Relaxed structures: amorphous Zn73Si27 oxide

A learned potential made each cell by melting and quenching, and DFT then relaxed it at 0 K.

A cell of the glass, with its volume free (O56Si12Zn32), relaxed in r2SCAN+rVV10:
100
Lattice="10.8161 0 0 0 10.8161 0 0 0 10.8161" pbc="T T T"
O 6.376 5.551 0.029
O 7.228 3.071 0.284
O 10.03 9.24 0.387
Zn 0.243 0 0.597
O 1.104 4.032 0.712
O 4.053 4.12 0.74
Zn 1.458 5.954 0.842
O 3.146 6.843 0.817
Si 10.544 3.175 0.915
Si 6.788 1.75 1.037
Zn 4.841 6.145 0.965
O 8.496 6.745 0.992
O 4.761 9.885 0.951
Zn 3.356 0.53 1.13
Zn 7.883 4.637 1.212
Zn 2.859 8.561 1.334
O 5.212 1.837 1.516
O 0.021 1.692 1.636
O 1.834 10.172 1.571
Zn 10.004 7.977 1.756
O 9.508 3.836 1.95
Si 4.214 3.072 1.95
O 2.863 2.196 2.133
O 6.05 7.509 2.063
O 7.583 1.416 2.408
Si 7.575 7.035 2.354
O 0.526 6.783 2.479
Zn 5.359 9.182 2.777
O 7.486 5.548 3.016
O 8.52 8.128 3.103
Zn 1.334 2.011 3.181
Zn 9.221 2.029 3.19
O 3.496 8.856 3.235
O 4.678 3.758 3.338
Zn 1.875 9.897 3.567
Si 0.695 7.01 4.093
Zn 6.778 0.977 4.206
O 10.666 2.712 4.34
O 6.343 9.82 4.277
O 0.563 8.632 4.358
Zn 8.282 9.454 4.427
O 1.786 0.712 4.587
O 2.138 6.482 4.603
O 8.715 0.599 4.715
O 4.838 1.375 4.678
Zn 7.115 4.957 4.723
Si 5.043 2.992 4.766
Zn 3.678 7.784 4.785
Zn 0.001 4.466 4.926
O 6.659 3.138 4.95
O 10.32 6.266 5.006
O 4.727 6.363 5.616
Zn 3.393 0.467 5.689
Zn 0.312 1.424 5.72
O 4.106 3.649 5.883
Zn 3.035 5.347 5.985
O 1.483 4.069 6.141
Zn 10.655 8.998 6.081
O 3.748 9.364 6.055
Zn 5.685 9.621 6.088
O 8.721 8.773 6.216
O 7.261 6.048 6.266
Zn 8.698 0.309 6.669
Zn 8.942 6.898 6.718
O 10.706 10.789 6.818
Si 5.753 6.357 6.915
O 6.892 10.602 7.276
O 5.684 7.938 7.441
O 3.302 1.169 7.519
Zn 4.068 3.103 7.702
Si 1.073 4.003 7.705
O 0.058 2.719 7.801
O 2.585 6.754 7.757
Zn 3.628 8.396 7.779
O 0.324 8.158 7.856
O 5.359 5.298 8.036
O 0.288 5.423 7.991
Zn 7.385 8.881 8.092
O 8.63 1.549 8.289
Si 1.112 6.802 8.432
Zn 0.804 10.131 8.393
Zn 6.704 1.302 8.527
O 2.395 3.834 8.618
O 8.545 7.365 8.662
Si 3.436 0.394 8.933
O 5.418 2.571 8.892
O 2.618 9.776 8.865
Si 10.021 1.928 8.996
O 4.946 10.62 9.227
O 0.045 0.653 9.557
Zn 5.932 4.193 9.632
Zn 9.954 8.058 9.762
O 0.82 6.93 10.028
O 6.642 8.809 10.031
O 2.938 1.308 10.187
O 9.912 2.962 10.241
Zn 7.343 7.003 10.161
Zn 2.611 3.266 10.459
Si 5.797 10.064 10.515
O 6.848 0.479 10.811

A cell of the glass, with its volume free (O56Si12Zn32), relaxed in r2SCAN+rVV10:
100
Lattice="10.9228 0 0 0 10.9228 0 0 0 10.9228" pbc="T T T"
Zn 2.827 4.947 0.287
Zn 1.295 10.336 0.268
O 8.243 10.63 0.521
O 7.861 2.867 0.577
O 2.647 2.985 0.572
O 4.874 8.748 0.655
Zn 0.921 7.227 1.035
Si 6.815 3.963 1.116
O 10.037 5.7 1.162
O 8.083 7.462 1.204
O 0.226 8.925 1.272
Zn 8.648 1.31 1.372
Zn 4.13 2.031 1.375
Zn 9.215 9.206 1.358
Zn 6.218 7.632 1.545
Zn 1.174 2.137 1.594
O 2.284 6.128 1.618
O 4.741 0.338 1.683
O 1.825 0.389 1.831
O 5.557 3.333 1.948
Si 8.719 6.184 1.99
Si 4.596 9.711 1.99
O 10.315 2.214 2.127
O 7.611 4.999 2.109
O 3.291 9.066 2.758
O 5.231 6.597 2.883
Zn 3.304 7.079 2.882
O 5.92 9.251 2.923
Zn 1.418 9.812 2.907
O 8.921 9.635 3.232
O 8.231 1.572 3.346
Zn 5.108 4.7 3.33
Zn 7.338 10.565 3.449
O 9.088 6.542 3.539
Si 9.805 2.02 3.658
O 3.502 4.158 4.181
Zn 9.645 8.25 4.278
O 9.752 3.479 4.427
Zn 5.662 7.911 4.37
O 0.644 8.854 4.376
O 10.671 1.034 4.537
Zn 6.877 2.43 4.511
O 6.085 0.665 4.554
O 6.485 4.251 4.688
Zn 7.887 5.676 4.782
O 2.834 6.668 4.775
Si 2.91 5.119 5.298
Zn 10.703 10.369 5.438
O 3.623 0.113 5.5
O 6.52 6.812 5.676
Zn 1.617 7.926 5.664
Si 5.234 10.864 5.704
O 1.458 4.616 5.887
O 5.579 9.306 5.883
Si 9.352 3.512 6.011
O 2.015 2.084 6.111
O 8.133 2.441 6.154
O 9.44 9.06 6.151
O 8.946 5.039 6.339
Zn 5.805 5.05 6.314
Si 2.507 0.621 6.554
O 3.876 5.124 6.691
Si 1.228 3.314 6.82
O 1.272 10.531 6.757
O 10.563 3.028 6.997
O 5.666 0.816 7.064
Zn 6.304 8.053 7.224
Zn 7.881 1.044 7.326
O 1.819 7.397 7.4
Si 9.037 8.974 7.734
O 3.236 0.693 8.035
Zn 8.331 5.779 8.033
Zn 3.417 6.724 8.027
O 8.084 7.687 8.021
O 6.484 5.01 8.105
O 8.069 10.26 8.085
O 1.866 3.464 8.301
Zn 3.734 3.954 8.373
Si 4.784 0.979 8.464
Zn 0.82 10.421 8.639
O 5.009 7.73 8.66
O 10.355 8.991 8.681
O 4.889 2.519 8.951
Zn 0.932 7.765 9.026
O 7.855 1.904 9.076
Zn 6.657 3.424 9.212
O 5.327 10.806 9.506
O 9.117 5 9.59
O 3.673 5.459 9.579
Zn 5.577 6.092 9.572
Zn 4.125 9.141 9.822
O 2.161 9.225 9.784
Zn 1.455 2.457 9.88
Zn 7.3 10.913 9.867
O 0.536 0.819 9.967
Zn 9.257 2.821 9.967
O 0.642 6.223 10.147
Si 10.406 5.164 10.546
O 10.904 3.603 10.641
O 6.266 4.758 10.746

A cell of the glass, with its volume free (O57Si12Zn33), relaxed in r2SCAN+rVV10:
102
Lattice="10.7852 0 0 0 10.7852 0 0 0 10.7852" pbc="T T T"
Si 2.399 4.339 0.211
Zn 10.234 4.721 0.489
O 3.93 4.684 0.595
O 4.184 7.64 0.794
O 3.292 10.486 0.949
O 6.295 10.174 1.05
Zn 2.48 1.449 1.053
O 1.25 4.392 1.34
O 0.502 9.697 1.287
O 6.199 2.634 1.443
Zn 7.58 6.079 1.715
O 8.715 4.451 1.75
Zn 4.991 4.074 2.096
O 0.847 1.381 2.161
Zn 6.446 0.92 2.308
O 5.687 5.931 2.345
Si 4.46 7.036 2.29
Zn 6.807 8.956 2.447
O 8.676 1.848 2.637
O 3.192 2.51 2.646
O 8.154 7.678 2.638
Si 0.679 10.628 2.596
Zn 3.677 9.892 2.802
Zn 1.324 3.301 2.986
Si 8.838 3.466 3.021
O 3.143 6.453 2.975
O 4.984 8.378 3.224
O 4.865 0.605 3.436
O 10.085 10.441 3.488
O 1.836 10.028 3.577
O 10.281 3.653 3.71
Si 8.872 0.693 3.788
O 7.479 10.618 3.766
Si 4.047 1.929 3.912
O 5.046 3.288 4.05
O 7.639 3.787 4.07
Zn 8.886 7.863 4.321
Zn 3.013 5.636 4.622
O 1.925 4.116 4.817
Si 6.391 3.384 5.049
O 9.19 1.48 5.16
Zn 5.399 7.97 5.224
O 3.34 1.49 5.297
O 10.533 8.084 5.321
Zn 0.896 9.717 5.317
Zn 0.038 4.277 5.423
Zn 6.448 0.138 5.618
O 7.338 7.63 5.648
O 6.412 2.012 5.822
O 4.041 6.663 5.932
O 6.254 4.704 5.965
O 9.721 5.761 6.013
Zn 2.296 2.773 6.298
Zn 7.755 5.845 6.333
O 5.203 9.616 6.324
Si 10.445 7.103 6.644
O 10.722 0.057 6.7
Si 9.286 0.812 6.668
O 2.251 9.483 6.685
O 8.074 10.522 6.684
Zn 3.673 0.051 6.828
Zn 4.785 5.226 7.101
Zn 2.886 7.755 7.099
Zn 7.929 8.723 7.229
O 0.519 3.647 7.252
O 1.124 6.71 7.316
O 3.451 3.912 7.525
O 9.114 1.936 7.809
O 9.554 7.784 7.8
O 2.327 1.429 7.882
Zn 1.832 4.937 7.888
Zn 9.502 3.893 8.125
Zn 1.272 10.477 8.105
O 8.125 5.244 8.181
Zn 5.225 8.875 8.316
Zn 3.792 2.457 8.806
O 5.559 5.505 8.849
O 3.711 7.642 8.842
O 7.018 8.717 8.943
Zn 0.979 2.382 8.996
O 4.09 10.322 8.956
Si 7.046 5.23 9.41
Zn 0.933 7.003 9.566
Zn 8.778 7.483 9.726
O 1.178 8.943 9.665
O 0.218 0.506 9.847
Zn 9.353 1.653 9.794
O 2.105 5.404 9.769
O 5.22 1.916 9.906
O 10.29 3.338 9.863
O 7.189 3.738 10.016
Zn 4.304 6.28 10.139
Zn 3.155 8.984 10.298
Zn 7.496 10.033 10.271
O 2.432 2.785 10.38
O 10.201 6.408 10.425
O 9.31 9.321 10.363
O 7.675 1.223 10.485
Si 0.045 9.805 10.53
Zn 4.872 0.098 10.626
Si 6.566 2.415 10.649
O 7.375 6.317 10.559

A cell of the glass, with its volume free (O56Si12Zn32), relaxed in r2SCAN+rVV10:
100
Lattice="10.7876 0 0 0 10.7876 0 0 0 10.7876" pbc="T T T"
Zn 7.553 2.659 0.019
Zn 2.47 10.453 0.036
O 3.996 3.277 0.115
Zn 6.19 6.473 0.146
O 0.8 3.874 0.291
O 9.314 1.978 0.405
Zn 1.498 5.667 0.406
O 2.473 8.4 0.386
O 7.901 7.454 0.469
O 1.406 1.073 0.787
Zn 2.275 2.823 0.874
Zn 9.257 6.087 1.001
O 8.045 4.502 1.079
O 8.675 9.778 1.149
O 4.022 0.15 1.275
Zn 5.057 9.477 1.508
Zn 4.566 1.928 1.568
Zn 10.204 3.368 1.601
O 6.285 2.835 1.667
Si 7.947 8.475 1.825
O 5.818 5.665 1.921
Zn 9.124 0.832 1.975
Si 2.327 8.116 1.971
Si 6.783 4.363 2.13
O 1.703 6.556 2.238
O 10.269 5.19 2.421
O 6.475 8.656 2.429
O 1.35 9.259 2.561
Zn 1.558 1.007 2.706
O 3.045 2.512 2.712
O 8.894 7.65 2.846
O 3.736 8.252 2.809
O 10.596 2.021 2.927
Zn 5.377 7.125 3.189
Zn 10.523 8.693 3.213
O 7.829 0.778 3.323
Si 0.633 5.789 3.37
Zn 6.681 2.171 3.731
O 7.055 4.127 3.73
O 1.198 4.638 4.357
O 0.228 7.007 4.367
Zn 3.28 9.548 4.375
O 2.186 0.365 4.456
Zn 3.296 2.164 4.573
Zn 10.632 3.047 4.572
O 5.178 1.472 4.722
O 9.68 9.446 4.771
Zn 8.618 0.289 4.977
O 5.814 6.91 4.963
Zn 9.061 7.623 4.999
Zn 0.525 10.609 5.247
Zn 6.715 5.294 5.282
O 4.924 9.671 5.402
O 10.242 1.344 5.558
O 2.451 8.189 5.735
Si 5.544 0.314 5.824
Zn 1.605 6.139 5.849
O 8.415 6.161 5.981
O 9.538 3.777 6.073
O 7.129 0.312 6.204
O 3.124 3.149 6.241
Zn 4.619 7.63 6.231
O 3.464 5.806 6.316
O 5.682 4.312 6.701
Si 4.049 4.391 6.816
Si 9.399 5.188 6.857
O 0.449 9.544 6.969
Si 1.972 8.894 7.11
Zn 9.842 2.147 7.235
O 0.068 5.905 7.155
O 4.966 0.845 7.297
O 2.849 10.217 7.276
Zn 2.07 2.825 7.938
O 9.323 0.417 8.114
Si 3.729 0.385 8.23
Zn 7.304 0.666 8.15
O 4.831 7.949 8.158
Zn 6.844 4.093 8.31
O 8.718 4.857 8.325
O 1.878 7.843 8.331
Si 10.404 10.023 8.349
O 3.625 4.193 8.421
O 0.27 2.804 8.586
Zn 0.059 7.148 8.711
O 9.623 8.642 8.734
O 2.879 1.476 8.975
O 7.097 2.341 9.021
O 6.855 9.709 9.058
Si 5.418 9.003 9.242
O 4.28 10.183 9.414
Zn 10.348 4.364 9.497
O 0.686 10.456 9.456
Zn 3.32 7.498 9.59
O 5.743 5.027 9.736
Si 4.198 4.523 9.935
Zn 0.121 1.441 10.141
Zn 8.369 9.062 10.081
O 10.589 6.175 10.329
O 3.285 5.781 10.454
O 5.285 8.197 10.662

A cell of the glass, with its volume free (O57Si12Zn33), relaxed in r2SCAN+rVV10:
102
Lattice="10.7522 0 0 0 10.7522 0 0 0 10.7522" pbc="T T T"
O 6.108 1.738 0.018
Zn 0.629 10.471 0.035
Si 7.617 1.106 0.079
O 7.72 4.424 0.09
O 2.472 9.98 0.125
Zn 2.599 8.13 0.285
O 4.455 4.363 0.488
Zn 7.724 6.562 0.562
Si 9.039 3.636 0.677
O 1.848 4.782 0.77
O 7.455 10.369 0.788
O 8.503 2.111 1.034
O 2.736 2.425 1.024
Zn 6.118 3.485 1.006
Zn 3.239 0.586 1.15
Zn 0.187 5.875 1.167
Zn 9.106 9.303 1.245
Si 3.141 3.981 1.387
O 5.193 8.86 1.617
O 5.954 6.325 1.662
O 3.264 7.057 1.704
O 10.459 10.648 1.821
O 9.641 4.52 1.888
O 8.77 7.578 1.881
Si 4.802 7.376 2.143
Zn 6.168 10.422 2.375
O 4.5 0.582 2.642
O 6.503 3.548 2.866
O 2.063 0.292 3.015
O 3.325 4.29 3.005
O 0.647 6.262 3.046
Si 0.556 10.454 3.186
Zn 5.889 5.229 3.368
O 0.656 8.864 3.41
Zn 2.7 6.147 3.454
Zn 10.47 4.488 3.581
O 7.267 0.754 3.663
Zn 8.14 7.575 3.664
O 4.62 6.914 3.751
Si 3.491 0.241 3.871
Zn 7.594 2.662 4.116
O 6.698 8.999 4.062
Si 0.454 7.444 4.158
O 0.054 0.414 4.551
O 7.096 6.23 4.568
O 3.682 9.566 4.6
Zn 2.706 3.254 4.677
O 0.909 3.739 4.757
Si 7.179 10.374 4.812
O 3.499 1.465 4.946
O 9.005 4.375 4.878
O 9.771 7.415 4.885
O 1.792 7.196 5.068
Zn 5.168 8.182 5.108
O 8.648 9.983 5.392
Si 7.785 5.173 5.592
Si 9.712 0.414 5.747
O 8.889 1.821 5.679
O 6.704 3.952 5.834
Zn 2.423 8.732 5.93
O 6.151 0.037 5.997
Zn 10.392 3.374 6.182
Zn 4.643 1.325 6.462
O 3.481 3.785 6.552
Zn 9.31 7.65 6.766
O 8.163 6.001 6.952
O 5.193 8.027 7.004
O 1.144 2.406 7.119
Zn 7.611 2.474 7.102
O 10.3 0.103 7.219
Zn 5.281 4.104 7.275
O 2.553 9.703 7.463
Zn 6.302 9.665 7.568
O 5.864 2.179 7.694
Si 2.527 3.047 7.675
O 9.103 3.485 7.789
O 7.953 8.708 7.777
Zn 1.516 0.467 7.923
Zn 6.632 7.043 8.015
O 0.016 7.666 8.007
O 3.339 1.687 8.191
Zn 3.842 8.672 8.431
O 6.114 5.167 8.586
Zn 9.104 10.011 8.571
Zn 8.236 4.95 8.819
Zn 9.945 2.155 8.877
O 2.196 4.007 8.937
O 5.207 10.091 9.129
Zn 4.984 1.308 9.23
O 8.347 0.915 9.387
Si 10.353 7.544 9.542
O 0.699 1.181 9.592
O 3.566 7.106 9.578
Zn 2.237 5.723 9.71
O 9.2 6.441 9.856
O 6.501 7.387 9.987
Zn 5.127 5.921 10.147
O 9.98 9.086 10.139
O 10.221 3.523 10.343
Zn 1.34 2.893 10.424
O 0.873 7.081 10.514
Zn 6.004 9.098 10.576

A cell of the glass, with its volume free (O56Si12Zn32), relaxed in r2SCAN+rVV10:
100
Lattice="10.7111 0 0 0 10.7111 0 0 0 10.7111" pbc="T T T"
Zn 6.546 1.566 0.25
Zn 10.58 9.073 0.419
O 2.721 3.207 0.555
O 8.867 8.423 0.694
Zn 3.519 5.021 0.806
O 3.09 0.083 0.885
Zn 8.328 6.615 0.875
Zn 5.305 7.482 0.942
O 3.401 7.921 0.94
Si 1.869 7.346 1.041
O 10.269 3.58 1.082
Zn 3.786 1.764 1.259
O 1.815 5.786 1.373
O 8.111 1.111 1.623
O 5.539 2.425 1.669
O 6.583 6.28 1.706
Zn 7.938 9.767 1.716
Zn 1.308 3.613 1.884
Zn 6.069 4.361 1.857
O 1.106 8.418 2.11
O 6.095 9.101 2.073
Zn 9.39 2.385 2.465
O 7.843 3.856 2.549
Zn 2.538 9.894 2.484
O 4.406 4.986 2.646
O 9.124 6.258 2.767
O 0.509 2.037 2.979
Zn 6.796 1.859 3.152
Zn 10.274 7.776 3.34
O 9.224 9.439 3.314
Zn 6.752 6.949 3.497
O 2.08 4.209 3.582
Si 8.515 4.963 3.564
Si 5.51 9.434 3.555
O 3.904 9.281 3.701
O 2.602 0.834 3.87
O 6.002 0.197 4.018
Si 3.469 4.97 3.962
O 8.753 1.24 4.239
Si 1.148 1.415 4.318
O 9.656 4.089 4.318
Si 9.421 10.499 4.518
Zn 0.655 4.872 4.591
O 7.398 5.525 4.649
O 3.138 6.393 4.638
O 6.017 8.265 4.612
O 0.296 0.076 4.806
O 6.698 2.807 4.931
O 0.034 6.834 5.004
O 4.13 4.095 5.223
Zn 3.431 10.527 5.263
Zn 8.593 2.754 5.444
Zn 4.356 7.613 5.536
O 1.311 2.395 5.637
Zn 6.083 1.167 5.696
Zn 6.022 4.475 5.738
O 8.764 9.816 5.845
Zn 3.154 2.679 6.252
O 3.283 9.052 6.423
O 4.296 1.135 6.483
O 1.12 5.112 6.592
Si 0.321 6.59 6.565
Zn 3.115 5.336 6.804
O 4.68 6.377 7.037
O 9.155 3.469 7.099
O 7.387 0.991 7.181
Zn 0.323 3.251 7.269
O 1.298 7.611 7.325
Si 8.356 10.388 7.291
Zn 8.345 5.276 7.517
O 6.668 4.427 7.606
O 9.757 6.507 7.59
Si 2.394 8.733 7.725
O 9.726 0.141 8.036
O 3.332 3.683 8
O 7.503 9.245 8.063
Zn 7.62 2.713 8.24
O 1.592 10.049 8.248
Zn 4.951 1.144 8.252
O 1.01 1.858 8.512
Si 0.464 0.369 8.76
Zn 4.846 6.97 8.84
Zn 5.121 4.171 8.861
O 3.284 8.194 8.942
O 5.109 10.202 9.145
O 5.875 2.393 9.332
O 0.36 4.329 9.348
Zn 10.635 6.338 9.406
Si 6.562 9.478 9.389
Zn 2.083 3.246 9.457
O 8.816 2.71 9.833
O 6.167 8.009 9.945
O 8.958 5.403 10.188
O 4.77 5.511 10.191
O 0.101 0.11 10.348
Si 9.763 3.965 10.319
Zn 3.603 9.525 10.316
O 7.371 10.569 10.296
O 0.949 7.6 10.387
Zn 9.086 0.929 10.609
